Relaxed structures: GaY on amorphous ZrO2

The learned potential PET-MAD made the oxide and the electrode by melting and quenching. DFT then relaxed the atoms toward forces of 0.1 eV/Å.

A periodic stack of oxide and electrode (Ga24O84Y23Zr42), relaxed in r2SCAN:
173
Lattice="10.5 0 0 0 10.5 0 0 0 25.4888" pbc="T T T"
O 2.876 7.094 0.125
Zr 4.014 9.213 0.124
O 8.728 0.602 0.207
Zr 3.208 2.198 0.36
Zr 1.015 5.955 0.613
Zr 10.179 2.111 1.026
Zr 9.379 9.144 1.027
O 8.015 7.389 1.06
Zr 6.762 0.922 1.164
O 0.71 4.042 1.226
O 3.336 0.18 1.335
O 5.173 2.518 1.409
O 0.283 0.132 1.645
O 7.939 2.645 1.607
O 0.167 7.569 1.675
O 4.998 8.178 1.699
Zr 6.671 4.218 1.893
O 4.892 5.477 1.875
O 7.653 9.656 2.045
O 2.536 2.377 2.328
O 2.105 5.816 2.512
Zr 6.828 7.807 2.6
O 2.546 8.504 2.718
Zr 1.935 10.389 2.869
O 7.572 5.751 2.954
Zr 3.867 6.924 3.017
O 5.887 0.749 3.077
O 10.352 2.429 3.077
Zr 1.345 3.932 3.296
Zr 4.354 2.215 3.433
O 10.429 5.447 3.73
Zr 0.925 7.335 3.702
O 5.923 3.62 3.77
O 0.511 9.368 4.088
O 5.444 7.229 4.17
O 8.669 0.445 4.251
O 3.075 0.743 4.359
O 3.193 3.844 4.356
O 7.872 8.039 4.442
Zr 8.661 5.926 4.667
O 2.618 7.024 4.841
Zr 6.755 0.436 4.91
Zr 9.575 2.207 4.97
O 8.5 3.957 5.012
O 0.883 3.19 5.284
O 5.173 1.827 5.416
O 10.132 7.306 5.41
Zr 9.473 9.297 5.513
O 5.258 9.578 5.479
Zr 6.432 3.687 5.697
O 6.911 5.759 5.979
O 7.603 1.98 6.08
Zr 6.333 7.872 6.089
Zr 3.939 0.366 6.333
Zr 2.608 3.788 6.319
O 10.074 0.739 6.354
O 7.629 9.669 6.415
O 2.491 9.45 6.624
O 4.659 4.165 6.715
O 1.732 5.504 6.915
Zr 2.682 7.418 6.877
O 4.631 7.201 7.069
O 2.768 1.93 7.281
Y 1.125 0.295 7.773
Y 8.22 0.94 7.945
Y 5.405 5.461 8.288
Y 0.173 5.645 8.513
Ga 9.698 8.771 8.688
Ga 5.429 0.201 9.046
Ga 7.801 7.071 8.953
Ga 10.447 2.787 9.414
Y 3.127 2.451 9.603
Ga 1.492 7.961 9.662
Ga 6.108 2.603 9.9
Ga 3.148 9.94 9.971
Ga 3.098 5.694 10.138
Ga 7.67 9.793 10.285
Ga 8.433 1.78 10.793
Y 7.897 4.631 10.83
Y 5.424 8.099 10.782
Y 0.442 0.265 11.063
Y 9.244 7.659 11.599
Y 0.819 4.414 11.844
Y 2.498 7.668 12.431
Y 4.512 4.309 12.481
Ga 3.723 10.351 12.485
Ga 2.421 2.055 12.701
Y 6.95 0.594 13.015
Ga 9.535 2.305 13.079
Ga 6.407 6.661 13.194
Ga 0.164 7.007 14.074
Ga 2.28 5.349 14.239
Y 8.576 4.899 14.256
Ga 8.255 8.341 14.335
Y 0.39 10.164 14.386
Ga 3.855 1.269 14.773
Ga 5.99 3.067 14.783
Y 5.062 8.83 14.776
Y 1.113 2.834 15.328
Ga 8.448 2.021 15.434
Ga 2.182 7.779 15.532
Ga 7.019 6.847 16.003
Ga 7.836 10.097 16.037
Ga 0.674 5.588 16.217
Y 4.454 5.57 16.191
Y 9.894 8.073 17.106
Y 5.593 1.148 17.182
Y 2.478 9.967 17.349
Y 7.426 4.007 17.351
Y 9.726 1.141 18.086
O 4.694 5.938 18.321
O 0.52 9.829 18.449
O 4.244 0.014 18.466
O 5.864 2.921 18.517
Zr 10.29 5.158 18.793
Zr 6.585 6.793 18.94
O 10.3 7.213 19.15
O 7.994 5.295 19.183
O 7.085 8.67 19.235
O 0.174 2.707 19.335
O 1.786 5.152 19.406
O 8.156 1.405 19.68
O 2.727 8.336 19.686
Zr 3.424 6.35 19.869
O 3.102 1.884 20.167
Zr 0.683 8.704 20.204
Zr 5.003 2.912 20.375
Zr 8.551 3.416 20.354
Zr 1.67 3.335 20.488
Zr 7.279 10.212 20.482
Zr 3.7 10.331 20.537
O 5.413 6.733 20.593
O 9.29 9.492 20.713
O 5.627 1.032 20.809
O 3.631 4.386 20.829
O 6.687 3.829 21.113
O 10.196 4.569 21.082
O 1.853 10.172 21.439
O 5.394 9.321 21.525
O 3.188 6.649 21.936
O 0.468 7.896 22.212
O 8.734 2.802 22.343
O 1.564 3.191 22.526
O 4.837 2.763 22.608
Zr 5.416 7.491 22.554
O 7.579 10.47 22.587
O 7.558 7.684 22.728
Zr 9.238 8.9 22.673
Zr 3.265 4.633 22.969
Zr 5.323 0.61 23.056
O 10.241 0.183 23.219
Zr 6.637 3.803 23.196
O 8.217 5.168 23.176
O 5.287 5.334 23.177
Zr 10.134 4.42 23.294
Zr 1.847 0.516 23.402
Zr 2.227 7.542 23.523
O 4.029 8.713 23.52
Zr 8.689 1.366 23.732
O 1.448 5.543 23.84
O 6.759 2.023 24.245
O 3.7 0.943 24.315
O 1.903 9.375 24.544
Zr 7.93 6.671 24.634
O 9.659 2.975 24.67
O 5.858 7.36 24.671
O 9.259 8.441 24.654
O 3.591 4.034 24.97
O 9.796 5.778 25.009
O 1.362 1.729 25.205
Zr 4.696 5.834 25.297
O 5.747 10.279 25.27
O 6.705 4.879 25.403

A periodic stack of oxide and electrode (Ga24O84Y23Zr42), relaxed in r2SCAN:
173
Lattice="10.5 0 0 0 10.5 0 0 0 24.8484" pbc="T T T"
Zr 6.56 5.447 0.167
Zr 1.537 3.637 0.363
O 2.501 1.794 0.705
O 2.899 6.729 0.842
Zr 9.07 8.877 0.801
O 0.395 9.933 0.907
Zr 8.868 3.271 0.968
O 5.073 1.191 1.133
O 10.329 4.865 1.104
O 0.007 7.328 1.323
O 0.065 2.371 1.445
Zr 1.747 8.427 1.481
O 5.442 4.881 1.776
O 7.905 4.927 1.929
O 3.194 10.004 1.855
O 8.753 10.483 2.138
O 2.706 3.987 2.225
Zr 3.896 5.958 2.426
O 8.252 7.687 2.375
Zr 3.644 1.878 2.496
O 7.689 2.419 2.459
Zr 0.168 0.671 2.575
O 5.141 7.648 2.588
Zr 9.493 6.004 2.792
O 2.663 7.623 3.168
O 6.057 9.958 3.331
O 5.016 2.898 3.544
O 0.885 9.362 3.45
O 1.726 1.918 3.588
Zr 4.106 9.185 3.642
Zr 6.816 3.987 3.672
O 0.82 5.633 3.697
Zr 7.683 0.64 3.797
Zr 6.824 7.934 3.769
O 3.793 0.686 4.309
Zr 1.929 3.978 4.296
O 8.768 4.587 4.343
O 6.424 5.983 4.277
O 3.481 5.467 4.438
O 9.825 1.016 4.515
O 9.564 7.145 4.743
Zr 1.257 7.584 4.749
O 7.901 9.345 4.854
Zr 1.615 0.286 5.117
O 7.064 2.089 5.065
O 5.257 8.082 5.27
O 2.866 8.962 5.317
Zr 4.861 2.114 5.592
O 3.118 3.144 5.719
O 5.675 4.106 5.843
O 0.498 3.671 5.859
Zr 4.93 6.066 5.859
Zr 9.725 5.371 6.042
O 1.162 6.22 6.269
O 0.54 8.931 6.255
Zr 9.598 2.043 6.443
Zr 9.036 8.808 6.399
O 8.915 0.259 7.038
Y 4.352 9.076 7.126
O 8.751 3.99 7.349
O 9.323 6.913 7.437
O 3.703 6.953 7.371
Y 2.108 3.237 7.664
Ga 2.187 0.371 7.776
Y 6.511 3.785 7.852
Y 1.107 7.448 8.105
Ga 4.991 1.3 8.403
Y 8.025 0.202 9.035
Y 7.821 7.167 9.049
Ga 0.474 1.441 9.355
Y 4.223 6.409 9.449
Y 9.251 3.722 9.634
Ga 4.195 3.337 9.846
Ga 5.639 9.144 10.03
Ga 1.456 4.918 10.1
Ga 10.1 8.991 10.356
Y 2.654 10.136 10.444
Ga 6.477 4.623 10.755
Ga 1.684 7.251 11.054
Ga 9.639 6.266 11.306
Ga 2.097 2.599 11.371
Y 5.94 1.579 11.545
Y 10.075 1.075 12.158
Ga 5.705 6.845 12.31
Y 7.718 8.917 12.302
Ga 4.686 9.359 12.488
Y 4.194 4.429 12.867
Ga 0.469 8.863 12.948
Ga 2.965 7.407 13.221
Y 0.887 4.726 13.281
Y 7.975 4.165 13.394
Y 2.689 0.669 13.803
Ga 7.894 1.151 13.923
Ga 9.482 6.869 13.954
Ga 5.779 0.03 14.559
Ga 5.678 2.556 14.566
Ga 6.937 6.523 14.806
Ga 9.992 2.534 14.973
Ga 2.858 3.163 15.374
Ga 2.795 5.734 15.439
Y 4.691 8.157 15.522
Y 8.449 9.138 15.669
Y 1.271 8.162 15.783
Ga 0.577 0.481 16.11
Y 9.587 5.387 16.457
Y 5.187 4.519 16.74
Y 4.074 0.929 16.881
Y 7.567 1.755 17.015
O 4.39 9.18 17.506
O 0.64 4.579 17.758
O 8.306 9.088 17.841
O 5.616 2.626 18.15
O 1.407 7.941 18.082
Zr 2.114 5.892 18.396
O 3.729 4.71 18.493
Zr 6.348 9.316 18.548
O 8.389 3.107 18.555
Zr 10.231 9.228 18.588
O 9.135 5.953 18.717
O 2.934 0.927 19.102
Zr 2.99 9.143 19.09
O 7.176 0.586 19.304
O 9.962 0.631 19.431
Zr 3.766 2.866 19.37
Zr 10.017 4.082 19.392
O 6.473 7.267 19.388
O 3.508 7.18 19.555
Zr 6.854 2.876 19.966
O 4.801 9.603 20.014
O 1.228 5.262 20.162
Zr 8.195 6.695 20.327
O 1.369 9.543 20.309
O 9.05 8.568 20.41
Zr 1.195 1.249 20.486
O 5.398 4.33 20.608
O 8.163 4.46 20.766
Zr 4.961 6.523 20.81
O 5.069 1.867 20.882
Zr 8.554 0.101 20.965
O 2.625 2.933 21.137
O 0.006 3.054 21.146
O 7.872 1.993 21.54
Zr 4.833 10.46 21.821
O 6.87 6.779 21.93
O 10.283 0.334 22.023
O 6.837 9.853 21.984
Zr 1.449 4.519 22.086
O 3.617 5.473 22.129
O 9.954 5.499 22.248
O 1.856 7.502 22.159
O 4.596 8.027 22.2
Zr 4.481 3.419 22.446
O 2.796 0.13 22.516
Zr 8.918 3.487 22.542
Zr 1.089 9.213 22.548
O 4.93 1.554 23.381
Zr 6.503 8.21 23.404
O 2.823 3.543 23.626
Zr 3.208 6.964 23.601
O 0.143 3.34 23.701
O 5.836 4.161 23.687
O 10.107 8.265 23.717
O 1.479 5.626 23.946
O 5.121 9.756 23.992
Zr 9.954 6.2 24.147
O 8.403 4.687 24.206
O 8.026 2.174 24.298
O 2.402 8.897 24.339
O 5.263 6.875 24.403
Zr 3.43 0.253 24.622
Zr 6.473 0.928 24.616
O 7.936 7.135 24.606
O 7.558 9.711 24.591

A periodic stack of oxide and electrode (Ga24O84Y23Zr42), relaxed in r2SCAN:
173
Lattice="10.5 0 0 0 10.5 0 0 0 24.7084" pbc="T T T"
O 2.8 2.417 0.013
Zr 7.388 2.125 0.25
Zr 4.162 4.126 0.188
Zr 7.547 9.503 0.203
O 1.767 8.324 0.368
O 9.167 3.461 0.494
O 5.812 5.376 0.505
O 2.732 5.457 0.738
O 0.895 0.818 0.854
O 9.675 9.049 0.959
O 6.072 0.35 1.067
O 8.594 0.727 1.055
O 3.516 0.051 1.397
O 0.329 6.261 1.638
O 1.155 3.409 1.752
Zr 6.104 6.947 1.783
O 4.7 8.349 1.811
O 6.981 3.204 1.896
O 8.175 5.768 1.862
Zr 2.603 1.88 2.122
O 4.145 3.436 2.216
O 7.316 8.622 2.167
Zr 2.417 8.888 2.174
Zr 9.325 7.528 2.339
Zr 10.052 0.195 2.463
Zr 8.914 3.885 2.642
Zr 1.745 5.22 2.677
O 2.646 7.087 2.992
Zr 5.35 10.013 2.957
O 1.665 0.274 3.106
O 0.385 8.761 3.126
O 9.747 2.091 3.281
Zr 5.793 2.792 3.505
O 4.221 1.231 3.563
O 5.926 6.352 3.669
O 6.685 1.01 3.809
O 10.43 4.637 3.911
O 3.605 9.228 4.066
O 2.058 2.504 4.213
O 9.005 10.13 4.178
O 7.668 3.776 4.269
O 8.853 7.348 4.345
O 2.805 5.218 4.516
O 6.193 9.133 4.774
Zr 2.629 0.406 4.996
O 0.832 7.025 4.966
Zr 2.843 7.345 5.075
Zr 0.147 2.555 5.164
Zr 10.353 8.901 5.342
O 5.379 3.498 5.379
Zr 6.372 7.19 5.367
Zr 7.538 0.03 5.466
O 0.549 0.635 5.561
Zr 9.744 5.842 5.571
Zr 3.233 3.646 5.658
O 2.03 9.157 6.054
O 4.554 6.915 6.186
O 3.535 1.531 6.396
O 1.366 3.533 6.418
Zr 7.296 3.743 6.395
O 9.382 3.864 6.373
O 7.73 6.008 6.384
O 8.6 9.195 6.569
O 7.549 1.692 6.692
O 3.696 4.213 7.505
Ga 0.831 6.901 7.777
Y 4.484 2.342 8.243
Y 8.565 7.697 8.23
Y 0.41 4.053 8.289
Y 3.886 6.164 8.45
Y 2.102 9.545 8.351
Ga 0.249 1.296 8.952
Y 7.895 1.349 9.001
Ga 5.791 9.109 9.051
Ga 6.626 4.287 9.158
Ga 2.391 1.889 10.149
Ga 10.047 9.806 10.18
Ga 8.853 5.073 10.289
Ga 2.203 4.515 10.698
Y 0.671 7.124 10.752
Ga 3.64 8.337 10.793
Ga 4.731 4.037 10.97
Y 6.284 6.69 11.045
Ga 7.728 9.177 11.036
Y 4.937 0.6 11.202
Ga 1.8 10.181 11.441
Ga 7.421 3.456 11.608
Y 10.3 2.567 11.71
Ga 7.758 0.951 12.194
Ga 1.036 4.993 12.918
Y 2.839 2.664 13.184
Y 3.659 6.196 13.165
Y 8.836 6.2 13.34
Ga 5.689 3.975 13.367
Y 9.926 9.776 13.496
Ga 1.074 7.431 13.73
Y 6.568 9.245 13.949
Ga 5.329 1.415 14.045
Y 3.015 9.822 14.102
Ga 6.139 6.296 14.528
Y 8.211 2.447 14.729
Ga 0.595 1.635 14.794
Y 0.69 4.672 15.648
Ga 8.348 8.11 15.926
Ga 7.997 5.299 16.11
Ga 5.035 0.156 16.178
Ga 9.27 0.179 16.315
Y 5.123 3.926 16.258
Y 0.899 8.217 16.559
Y 2.292 1.603 17.205
Y 5.793 7.281 17.253
O 1.209 6.009 17.383
O 3.198 3.68 17.792
O 1.917 9.812 17.858
O 3.815 7.643 18.112
O 6.252 2.824 18.243
Y 7.038 0.67 18.442
Zr 3.018 5.835 18.447
Zr 3.953 9.685 18.418
O 10.08 8.181 18.486
O 0.667 1.69 18.772
Zr 7.348 4.663 18.824
Zr 0.129 10.146 18.934
O 9.354 4.369 19.052
Zr 10.422 6.209 19.124
O 3.559 1.271 19.208
O 6.018 9.216 19.216
Zr 4.523 3.175 19.342
Zr 8.06 8.056 19.445
O 6.611 6.457 19.645
O 1.799 7.234 19.832
O 8.754 10.177 19.798
Zr 0.027 3.002 20.094
O 3.819 5.102 20.211
O 1.129 4.741 20.278
O 6.196 3.932 20.616
O 3.608 9.564 20.551
O 6.63 0.976 20.783
O 9.424 7.011 20.768
O 1.089 10.059 20.782
O 8.997 2.3 21.065
Zr 2.742 0.883 21.291
O 3.923 2.747 21.306
O 1.453 2.48 21.513
Zr 5.564 5.864 21.474
Zr 2.284 8.123 21.467
O 7.446 8.705 21.47
Zr 5.547 9.444 21.483
O 4.576 7.599 21.659
Zr 8.589 0.499 21.759
Zr 2.497 4.348 21.807
Zr 5.949 2.454 22.167
O 4.622 0.692 22.271
O 7.267 6.057 22.513
O 2.367 6.344 22.532
Zr 8.866 7.522 22.592
O 0.554 8.069 22.819
O 4.465 4.647 22.864
O 2.452 10.24 23.135
O 7.266 0.932 23.248
O 10.288 1.188 23.258
O 9.012 9.498 23.274
O 7.277 3.562 23.39
O 1.246 4.297 23.502
O 5.677 9.345 23.666
O 9.68 6.028 23.811
Zr 0.526 9.867 24.005
Zr 1.192 6.418 24.237
Zr 4.455 0.335 24.322
O 5.286 2.301 24.264
Zr 7.844 5.256 24.394
Zr 0.587 2.67 24.493
O 7.579 7.464 24.618

A periodic stack of oxide and electrode (Ga24O84Y23Zr42), relaxed in r2SCAN:
173
Lattice="10.5 0 0 0 10.5 0 0 0 24.7318" pbc="T T T"
Zr 7.119 8.811 0.051
Zr 3.455 9.492 0.073
O 5.947 4.04 0.176
Zr 7.706 5.388 0.211
O 2.477 5.722 0.172
O 7.954 0.182 0.342
O 8.558 3.287 0.314
Zr 6.935 2.024 0.384
Zr 4.454 5.73 0.497
O 10.45 1.528 1.129
O 8.428 7.386 1.141
O 0.499 4.016 1.21
O 3.85 7.811 1.29
O 10.378 9.335 1.412
O 2.714 0.128 1.545
O 5.414 1.492 1.668
O 0.554 6.853 1.785
O 3.553 4.237 1.926
O 6.197 9.114 1.941
O 5.754 6.151 2.079
O 8.267 4.825 2.203
Zr 1.709 5.247 2.265
O 7.78 1.951 2.427
Zr 9.52 3.074 2.392
Zr 0.996 0.325 2.522
Zr 4.16 2.5 2.845
Zr 9.513 7.97 2.892
Zr 4.892 7.921 3.042
Zr 6.814 0.251 3.156
Zr 6.855 5.254 3.547
O 8.542 9.652 3.502
O 2.36 1.929 3.595
O 10.277 1.572 3.776
O 0.332 4.206 3.756
O 2.811 6.153 3.907
O 5.346 3.818 4.03
O 0.558 9.425 4.045
O 8.045 6.877 4.134
O 5.169 1.213 4.242
O 3.407 8.869 4.174
O 0.103 6.909 4.349
O 5.952 9.201 4.444
O 5.522 6.58 4.634
O 7.924 4.087 4.92
O 7.71 1.026 5.032
Zr 1.812 7.834 5.048
Zr 9.516 0.034 5.246
Zr 1.1 2.769 5.17
Zr 9.556 5.529 5.389
Zr 6.541 2.592 5.555
Zr 4.128 5.297 5.605
Zr 4.339 10.191 5.584
Zr 6.815 7.767 5.89
O 2.815 3.726 6.008
O 10.459 1.521 6.305
O 0.215 4.233 6.372
O 2.88 6.612 6.54
O 8.285 9.251 6.501
O 5.45 4.012 6.661
O 8.194 6.393 6.742
O 5.328 1.194 6.8
O 5.367 8.993 6.86
Ga 1.913 9.651 7.269
Y 3.879 2.58 7.72
Y 1.451 5.288 7.821
Y 9.585 7.962 7.833
Y 6.774 10.414 8.016
Y 6.767 5.173 8.091
Y 4.179 7.635 8.146
Ga 8.027 2.574 8.298
Y 0.348 1.414 8.439
Ga 4.164 5.014 9.728
Ga 6.896 7.774 9.942
Ga 1.941 3.401 10.016
Ga 5.776 2.82 10.179
Ga 9.655 3.892 10.176
Y 1.739 9.127 10.196
Ga 10.245 6.429 10.479
Ga 3.378 1.246 10.595
Ga 9.164 8.853 10.584
Ga 5.344 10.121 10.703
Y 8.285 1.297 10.881
Ga 4.456 7.683 11.219
Y 6.234 5.351 11.91
Ga 3.875 3.427 12
Y 2.318 5.828 11.999
Ga 10.456 10.023 12.473
Y 1.238 2.125 12.645
Y 7.09 8.903 12.932
Y 9.096 4.192 13.188
Y 3.023 9.469 13.276
Y 5.88 1.723 13.381
Y 10.197 7.353 13.49
Ga 8.963 1.237 13.638
Ga 4.671 7.078 13.783
Ga 7.186 6.43 14.559
Ga 1.007 4.82 14.687
Ga 3.386 1.303 14.822
Y 3.914 4.408 15.007
Ga 6.885 3.961 15.147
Ga 2.273 7.151 15.1
Ga 7.572 0.116 15.388
Y 0.323 10.102 15.649
Ga 1.511 2.489 15.747
Ga 8.228 8.293 16.005
Y 9.118 2.529 16.309
Y 5.218 8.617 16.308
Y 9.529 5.873 16.827
Y 5.441 1.665 16.968
O 5.057 10.206 17.887
O 10.293 3.492 18.037
O 0.291 9.987 17.966
O 7.501 1.993 18.109
O 5.296 7.34 18.097
Zr 8.439 0.073 18.201
O 5.147 3.462 18.35
O 7.785 5.685 18.33
O 2.891 1.339 18.458
Zr 0.672 1.493 18.601
O 0.198 6.458 18.717
O 2.671 8.235 18.76
Zr 7.14 3.819 18.894
O 2.688 4.863 18.988
Zr 7.126 7.33 19.114
Zr 3.745 6.613 19.237
Zr 0.516 8.446 19.253
O 8.692 8.818 19.447
Zr 3.689 10.102 19.393
Zr 3.565 2.99 19.527
Zr 0.622 4.564 19.534
O 9.498 1.121 19.778
O 1.518 2.71 20.233
O 8.85 4.08 20.2
O 5.521 6.381 20.405
O 1.84 9.976 20.37
O 4.166 1.224 20.714
O 6.519 3.113 20.76
O 7.127 0.185 20.882
O 4.657 9.065 20.962
O 2.95 6.88 21.147
O 8.027 7.001 21.121
O 0.071 8.488 21.224
Zr 8.354 1.931 21.33
O 3.716 3.772 21.396
O 0.54 5.208 21.423
Zr 8.537 9.132 21.559
Zr 8.984 5.305 21.881
Zr 2.081 8.704 22.088
Zr 5.29 7.308 22.249
Zr 5.413 0.234 22.264
Zr 2.593 1.918 22.317
O 9.218 0.361 22.426
O 9.409 3.219 22.514
Zr 5.555 3.65 22.531
O 6.674 8.871 22.638
Zr 2.342 5.478 22.714
O 7.228 4.896 22.847
O 3.2 10.406 22.808
O 6.836 1.858 23.007
O 4.471 5.433 23.112
O 1.144 7.022 23.053
O 4.389 2.087 23.254
O 1.849 3.61 23.268
O 3.71 7.937 23.335
O 0.99 1.299 23.428
O 9.049 8.635 23.695
O 9.468 5.741 23.939
O 1.318 9.206 24.053
Zr 0.052 3.003 24.16
Zr 10.043 0.032 24.316
O 6.212 6.909 24.307
O 5.334 10.081 24.294
Zr 0.038 7.505 24.647

A periodic stack of oxide and electrode (Ga24O84Y23Zr42), relaxed in r2SCAN:
173
Lattice="10.5 0 0 0 10.5 0 0 0 24.3683" pbc="T T T"
Zr 1.615 8.273 0.223
Zr 9.266 0.405 0.25
Zr 1.764 2.739 0.315
O 0.024 9.377 0.359
Zr 7.199 3.123 0.535
Zr 9.436 5.856 0.576
O 2.897 4.343 0.69
O 5.505 9.839 0.995
O 0.647 6.738 1.129
O 3.118 1.398 1.179
O 0.257 4.181 1.164
O 3.294 6.796 1.191
O 5.991 7.27 1.19
O 0.391 1.42 1.385
O 2.72 9.351 1.539
O 5.73 1.957 1.601
O 5.589 4.564 1.604
O 8.174 9.645 1.615
O 8.235 4.58 1.66
O 8.289 1.752 1.859
O 8.722 7.017 2.115
Zr 4.413 8.291 2.094
Zr 1.833 5.344 2.186
Zr 6.755 0.295 2.503
Zr 6.954 6.064 2.623
Zr 1.975 0.568 2.675
Zr 10.048 2.85 2.824
Zr 5.092 3.311 3.237
O 3.363 4.55 3.385
Zr 9.145 8.624 3.352
O 0.463 9.517 3.358
O 5.058 6.885 3.548
O 5.3 9.523 3.56
O 3.507 1.911 3.68
O 0.499 4.53 3.828
O 2.168 6.853 3.88
O 6.721 4.491 3.984
O 6.011 1.607 4.15
O 0.855 1.679 4.123
O 7.97 10.097 4.159
O 7.519 7.303 4.266
O 2.795 9.979 4.271
O 8.956 2.225 4.688
Zr 2.216 3.252 4.736
O 10.198 7.55 4.831
Zr 3.777 5.943 4.978
Zr 1.547 8.559 5.021
Zr 4.309 0.566 5.102
Zr 5.932 8.138 5.128
O 4.582 3.873 5.382
Zr 7.368 1.112 5.646
Zr 0.209 5.729 5.671
O 3.759 7.899 5.844
O 6 9.985 5.898
Zr 10.446 1.495 6.021
Zr 7.047 4.775 6.007
O 2.249 5.051 6.003
O 5.598 6.265 6.144
O 0.482 3.413 6.18
O 2.832 1.841 6.302
O 0.821 10.075 6.404
O 8.82 5.487 6.478
O 7.037 2.915 6.725
O 8.844 0.672 7.039
Y 4.767 2.884 7.413
Ga 5.508 0.088 7.764
Y 2.444 0.211 7.962
Y 1.501 3.996 8.038
Y 4.463 7.091 8.023
Y 9.826 9.497 8.171
Ga 1.117 7.028 8.321
Y 8.81 6.143 8.67
Y 7.849 1.896 8.75
Ga 6.869 8.612 8.853
Ga 0.352 1.582 9.427
Ga 6.416 4.795 9.446
Ga 3.83 4.77 9.821
Ga 9.747 3.707 10.07
Ga 2.933 2.332 10.218
Ga 2.738 8.095 10.191
Ga 5.66 2.541 10.416
Y 4.74 10.282 10.482
Ga 10.38 7.728 10.674
Ga 8.134 9.65 10.794
Y 5.721 7.115 11.284
Y 1.367 5.225 11.433
Y 1.393 10.323 11.509
Y 8.157 4.901 12.22
Y 9.359 1.675 12.257
Y 4.397 3.426 12.851
Ga 1.555 2.426 13.095
Y 6.411 0.208 13.177
Y 3.044 8.019 13.345
Y 9.223 8.64 13.419
Ga 3.607 0.59 13.516
Ga 5.643 5.752 13.829
Ga 10.467 5.954 13.867
Ga 7.389 2.742 14.163
Ga 6.253 8.111 14.315
Ga 2.548 5.379 14.486
Ga 8.215 6.425 15.099
Ga 8.69 0.664 15.214
Y 1.217 0.284 15.287
Ga 2.617 3.018 15.376
Y 10.018 3.458 15.372
Ga 4.248 9.652 15.594
Ga 6.852 4.51 15.827
Y 5.329 1.974 16.048
Y 1.079 7.202 16.243
Y 4.635 6.574 16.503
Y 6.939 9.469 17.002
O 1.696 0.521 17.48
O 6.535 1.116 17.847
O 10.214 2.936 17.793
O 10.175 6.753 17.827
O 2.756 7.46 17.833
Zr 1.789 2.495 17.909
O 1.643 4.649 18.244
O 6.243 7.162 18.205
O 4.468 5.119 18.316
Zr 2.78 9.499 18.334
Zr 8.219 2.241 18.436
O 8.273 4.284 18.452
O 4.87 9.658 18.713
Zr 6.436 5.091 18.828
Zr 10.175 4.961 18.882
O 8.003 9.057 19.118
O 3.357 2.022 19.169
O 0.843 9.277 19.235
Zr 2.909 5.932 19.282
Zr 9.734 8.027 19.353
Zr 5.206 1.163 19.538
O 6.324 3.003 19.572
Zr 6.006 8.352 19.853
O 8.814 6.334 20.16
O 1.018 6.544 20.193
O 8.74 1.416 20.259
O 4.159 7.415 20.346
O 2.961 9.833 20.529
O 10.491 4.105 20.625
O 6.321 10.373 20.658
O 1.119 1.64 20.756
O 2.714 4.613 20.833
O 6.219 5.488 20.818
O 9.793 8.886 21.246
Zr 0.995 10.162 21.173
O 4.707 2.01 21.328
Zr 2.78 2.655 21.388
Zr 8.199 10.137 21.415
O 8.067 3.814 21.665
O 7.065 8.104 21.675
Zr 5.997 3.563 21.83
Zr 9.721 2.652 21.886
Zr 1.122 5.47 21.928
Zr 7.919 6.031 22.007
Zr 3.568 8.378 22.064
O 9.94 0.61 22.503
O 1.127 3.464 22.786
O 4.271 4.201 22.777
O 1.897 9.337 22.814
O 9.837 5.616 22.902
O 2.251 6.851 22.946
O 4.76 9.752 22.966
O 2.891 1.654 23.173
O 4.954 7.199 23.191
O 6.122 2.132 23.439
O 7.679 10.142 23.385
O 6.674 4.785 23.545
O 8.036 7.076 23.828
Zr 6.503 8.465 23.85
O 8.9 2.495 23.855
Zr 4.6 0.945 24.119
Zr 4.585 5.468 24.286
